Relaxed crystal structures

Lu6NiCu5Si6 (P-62m), relaxed in r2SCAN:
{"group": "P-62m", "cell": {"a": 7.007, "c": 7.318}, "sites": [["Lu", "6i", 0.6707, 0, 0.247], ["Ni", "1a", 0, 0, 0], ["Cu", "2c", "1/3", "2/3", 0], ["Cu", "3g", 0.3344, 0, 0.5], ["Si", "3f", 0.3303, 0, 0], ["Si", "1b", 0, 0, 0.5], ["Si", "2d", "1/3", "2/3", 0.5]]}

Y5HfCu6Si6 (P-31m), relaxed in r2SCAN:
{"group": "P-31m", "cell": {"a": 7.033, "c": 7.574}, "sites": [["Hf", "1a", 0, 0, 0], ["Y", "2c", "1/3", "2/3", 0], ["Y", "1b", 0, 0, 0.5], ["Y", "2d", "1/3", "2/3", 0.5], ["Cu", "6k", 0.3327, 0, 0.2394], ["Si", "6k", 0.6713, 0, 0.242]]}

Lu5HfCu6Si6 (P-31m), no spin, relaxed in r2SCAN:
{"group": "P-31m", "cell": {"a": 6.997, "c": 7.203}, "sites": [["Hf", "1a", 0, 0, 0], ["Lu", "2c", "1/3", "2/3", 0], ["Lu", "1b", 0, 0, 0.5], ["Lu", "2d", "1/3", "2/3", 0.5], ["Cu", "6k", 0.3337, 0, 0.2419], ["Si", "6k", 0.6699, 0, 0.2439]]}

Lu7HfCu8Si8 (P-3m1), relaxed in r2SCAN:
{"group": "P-3m1", "cell": {"a": 8.098, "c": 7.206}, "sites": [["Hf", "1a", 0, 0, 0], ["Lu", "3e", 0.5, 0, 0], ["Lu", "1b", 0, 0, 0.5], ["Lu", "3f", 0.5, 0, 0.5], ["Cu", "6i", 0.1664, 0.8336, 0.2425], ["Cu", "2d", "1/3", "2/3", 0.7524], ["Si", "6i", 0.8351, 0.1649, 0.2423], ["Si", "2d", "1/3", "2/3", 0.2563]]}

Y6Cu5Si7 (P-62m), relaxed in PBEsol:
{"group": "P-62m", "cell": {"a": 6.95, "c": 7.827}, "sites": [["Y", "6i", 0.6709, 0, 0.2539], ["Si", "1a", 0, 0, 0], ["Cu", "2c", "1/3", "2/3", 0], ["Cu", "3g", 0.3342, 0, 0.5], ["Si", "3f", 0.3388, 0, 0], ["Si", "1b", 0, 0, 0.5], ["Si", "2d", "1/3", "2/3", 0.5]]}

Y6NiCu5Si6 (P-62m), relaxed in PBEsol:
{"group": "P-62m", "cell": {"a": 7.048, "c": 7.506}, "sites": [["Y", "6i", 0.6704, 0, 0.2471], ["Ni", "1a", 0, 0, 0], ["Cu", "2c", "1/3", "2/3", 0], ["Cu", "3g", 0.3344, 0, 0.5], ["Si", "3f", 0.33, 0, 0], ["Si", "1b", 0, 0, 0.5], ["Si", "2d", "1/3", "2/3", 0.5]]}

Y4NiCu3Si4 (P-6m2), relaxed in PBEsol:
{"group": "P-6m2", "cell": {"a": 4.051, "c": 15.135}, "sites": [["Y", "2g", 0, 0, 0.1212], ["Y", "2g", 0, 0, 0.3744], ["Ni", "1c", "1/3", "2/3", 0], ["Si", "1e", "2/3", "1/3", 0], ["Si", "2h", "1/3", "2/3", 0.2515], ["Cu", "2i", "2/3", "1/3", 0.2466], ["Cu", "1d", "1/3", "2/3", 0.5], ["Si", "1f", "2/3", "1/3", 0.5]]}

Y4NiCu3Si4 (P-6m2), relaxed in r2SCAN:
{"group": "P-6m2", "cell": {"a": 4.061, "c": 15.538}, "sites": [["Y", "2g", 0, 0, 0.1212], ["Y", "2g", 0, 0, 0.3745], ["Ni", "1c", "1/3", "2/3", 0], ["Si", "1e", "2/3", "1/3", 0], ["Si", "2h", "1/3", "2/3", 0.2512], ["Cu", "2i", "2/3", "1/3", 0.2473], ["Cu", "1d", "1/3", "2/3", 0.5], ["Si", "1f", "2/3", "1/3", 0.5]]}

Y4NiCu3Si4 (Pmm2), relaxed in r2SCAN:
{"group": "Pmm2", "cell": {"a": 4.029, "b": 4.004, "c": 13.815}, "sites": [["Y", "1a", 0, 0, 0], ["Y", "1b", 0, 0.5, 0.2504], ["Y", "1d", 0.5, 0.5, 0.5026], ["Y", "1c", 0.5, 0, 0.7465], ["Ni", "1a", 0, 0, 0.5871], ["Cu", "1b", 0, 0.5, 0.8338], ["Cu", "1d", 0.5, 0.5, 0.0841], ["Cu", "1c", 0.5, 0, 0.3368], ["Si", "1a", 0, 0, 0.4217], ["Si", "1b", 0, 0.5, 0.6637], ["Si", "1d", 0.5, 0.5, 0.9151], ["Si", "1c", 0.5, 0, 0.1672]]}

Y4NiCu3Si4 (Pm), relaxed in r2SCAN:
{"group": "Pm", "cell": {"a": 7.048, "b": 4.189, "c": 7.192, "beta": 89.72}, "sites": [["Y", "1a", 0.005, 0, 0.705], ["Y", "1b", 0.5049, 0.5, 0.2009], ["Y", "1b", 1.0122, 0.5, 0.2774], ["Y", "1a", 0.4983, 0, 0.7832], ["Ni", "1a", 0.1931, 0, 0.0692], ["Cu", "1b", 0.3118, 0.5, 0.5707], ["Cu", "1b", 0.8105, 0.5, 0.9126], ["Cu", "1a", 0.6951, 0, 0.4137], ["Si", "1a", 0.2936, 0, 0.394], ["Si", "1b", 0.2142, 0.5, 0.9058], ["Si", "1b", 0.7178, 0.5, 0.5841], ["Si", "1a", 0.8031, 0, 0.0831]]}

Y4NiCu3Si4 (P63/mmc), relaxed in r2SCAN:
{"group": "P6_3/mmc", "cell": {"a": 8.133, "c": 7.741}, "sites": [["Y", "2a", 0, 0, 0], ["Y", "6g", 0.5, 0, 0], ["Ni", "2d", "1/3", "2/3", 0.75], ["Cu", "6h", 0.166, 0.332, 0.25], ["Si", "2c", "1/3", "2/3", 0.25], ["Si", "6h", 0.8307, 0.6614, 0.25]]}
